Relaxed structures from a DFT study of SiF adsorbed on Si-terminated TaSi2(10-12)

They can include metastable forms and reference structures, such as a clean host or a free molecule. Learned potentials proposed many of the starting structures, and made any amorphous part.

A slab (FSi61Ta27), relaxed in rev-vdW-DF2 with the first 45 atoms held:
89
Lattice="14.3049 0 0 -4.6427 10.6756 0 0 0 22.5" pbc="T T F"
Si 10.787 1.638 6
Si 6.519 2.264 6.038
Si -0.298 5.197 6
Si 9.74 5.822 6.038
Si 2.923 8.755 6
Si -1.344 9.381 6.038
Si 13.721 0.529 6.488
Si 2.636 4.087 6.488
Si 5.857 7.646 6.488
Ta 8.317 0.564 6.88
Si 4.068 1.101 6.86
Ta 11.538 4.123 6.88
Si 7.289 4.66 6.86
Ta 0.454 7.681 6.88
Si 10.509 8.218 6.86
Ta 0.257 3.004 7.31
Ta 3.478 6.563 7.31
Ta 6.698 10.121 7.31
Ta 1.67 0.107 7.74
Ta 4.891 3.665 7.74
Ta 8.112 7.224 7.74
Si 9.069 3.049 7.759
Si -2.015 6.607 7.759
Si 1.205 10.166 7.759
Si 12.182 1.921 8.132
Si 1.098 5.48 8.132
Si 4.319 9.038 8.132
Si 6.761 2.045 8.581
Si 2.493 2.671 8.62
Si 9.981 5.604 8.581
Si 5.714 6.229 8.62
Si -1.103 9.162 8.581
Si 8.935 9.788 8.62
Si 9.695 0.936 9.069
Si -1.389 4.494 9.069
Si 1.831 8.053 9.069
Si 0.042 1.508 9.442
Si 3.263 5.067 9.442
Si 6.483 8.625 9.442
Ta 4.291 0.971 9.461
Ta 7.512 4.53 9.461
Ta 10.733 8.088 9.461
Ta 10.536 3.411 9.891
Ta -0.548 6.97 9.891
Ta 2.672 10.528 9.891
Ta 11.959 0.511 10.343
Si 5.043 3.443 10.307
Ta 0.864 4.066 10.301
Si 8.261 7.005 10.314
Ta 4.074 7.626 10.292
Si -2.799 10.574 10.309
Si 8.18 2.328 10.697
Si 11.414 5.878 10.688
Si 0.317 9.44 10.698
Si 12.76 3.088 11.184
Si 5.927 6.019 11.238
Si 1.692 6.634 11.169
Si 9.204 9.594 11.182
Si 4.914 10.201 11.17
Si 2.712 2.462 11.26
Si 5.649 1.363 11.709
Si 8.861 4.926 11.723
Si -2.208 8.452 11.72
Ta 0.294 1.449 12.005
Ta 3.509 4.967 12.028
Ta 6.749 8.525 12.049
Si 10.366 1.944 12.206
Si -0.68 5.492 12.206
Si 2.542 9.042 12.202
Ta 3.334 0.226 12.398
Ta 6.532 3.786 12.374
Ta 9.744 7.357 12.387
Ta 7.91 0.912 12.835
Ta 11.127 4.48 12.835
Ta 0.042 8.033 12.842
Si 1.114 3.847 12.944
Si 4.369 7.382 12.933
Si 12.219 0.385 12.99
Si -3.647 9.864 13.223
Si 4.145 2.661 13.25
Si 7.312 6.169 13.264
Si 12.807 2.715 13.618
Si 8.858 3.314 13.624
Si 1.681 6.213 13.575
Si -2.219 6.854 13.62
Si 4.908 9.777 13.58
Si 1.01 10.426 13.61
Si 8.536 9.073 13.998
F 8.188 8.917 15.572

A slab (FSi61Ta27), relaxed in rev-vdW-DF2 with the first 45 atoms held:
89
Lattice="14.3049 0 0 -4.6427 10.6756 0 0 0 22.5" pbc="T T F"
Si 10.787 1.638 6
Si 6.519 2.264 6.038
Si -0.298 5.197 6
Si 9.74 5.822 6.038
Si 2.923 8.755 6
Si -1.344 9.381 6.038
Si 13.721 0.529 6.488
Si 2.636 4.087 6.488
Si 5.857 7.646 6.488
Ta 8.317 0.564 6.88
Si 4.068 1.101 6.86
Ta 11.538 4.123 6.88
Si 7.289 4.66 6.86
Ta 0.454 7.681 6.88
Si 10.509 8.218 6.86
Ta 0.257 3.004 7.31
Ta 3.478 6.563 7.31
Ta 6.698 10.121 7.31
Ta 1.67 0.107 7.74
Ta 4.891 3.665 7.74
Ta 8.112 7.224 7.74
Si 9.069 3.049 7.759
Si -2.015 6.607 7.759
Si 1.205 10.166 7.759
Si 12.182 1.921 8.132
Si 1.098 5.48 8.132
Si 4.319 9.038 8.132
Si 6.761 2.045 8.581
Si 2.493 2.671 8.62
Si 9.981 5.604 8.581
Si 5.714 6.229 8.62
Si -1.103 9.162 8.581
Si 8.935 9.788 8.62
Si 9.695 0.936 9.069
Si -1.389 4.494 9.069
Si 1.831 8.053 9.069
Si 0.042 1.508 9.442
Si 3.263 5.067 9.442
Si 6.483 8.625 9.442
Ta 4.291 0.971 9.461
Ta 7.512 4.53 9.461
Ta 10.733 8.088 9.461
Ta 10.536 3.411 9.891
Ta -0.548 6.97 9.891
Ta 2.672 10.528 9.891
Ta 11.95 0.516 10.303
Si 5.043 3.451 10.314
Ta 0.859 4.082 10.298
Si 8.272 6.999 10.311
Ta 4.085 7.623 10.294
Si -2.824 10.558 10.311
Si 8.178 2.327 10.702
Si 11.394 5.888 10.696
Si 0.313 9.432 10.696
Si 4.928 10.173 11.148
Si 2.682 2.454 11.222
Si 12.777 3.08 11.166
Si 1.688 6.633 11.171
Si 5.921 6.02 11.257
Si 9.143 9.574 11.257
Si 5.661 1.347 11.638
Si 8.864 4.91 11.721
Si -2.215 8.484 11.719
Ta 0.286 1.411 12.024
Ta 3.502 4.968 12.015
Ta 6.732 8.516 12.032
Si 10.403 1.913 12.188
Si -0.692 5.484 12.206
Si 2.569 9.03 12.216
Ta 3.319 0.25 12.383
Ta 6.538 3.776 12.416
Ta 9.769 7.345 12.388
Ta 7.925 0.911 12.835
Ta 11.137 4.474 12.834
Ta 0.047 8.021 12.843
Si 12.213 0.282 12.943
Si 1.097 3.828 12.946
Si 4.362 7.359 12.948
Si 4.165 2.744 13.239
Si 7.378 6.223 13.242
Si -3.725 9.789 13.246
Si 12.78 2.663 13.573
Si 8.919 3.304 13.648
Si 1.668 6.189 13.582
Si -2.213 6.875 13.627
Si 4.936 9.775 13.56
Si 0.962 10.392 13.561
Si 6.152 2.029 14.444
F 6.234 2.245 16.042
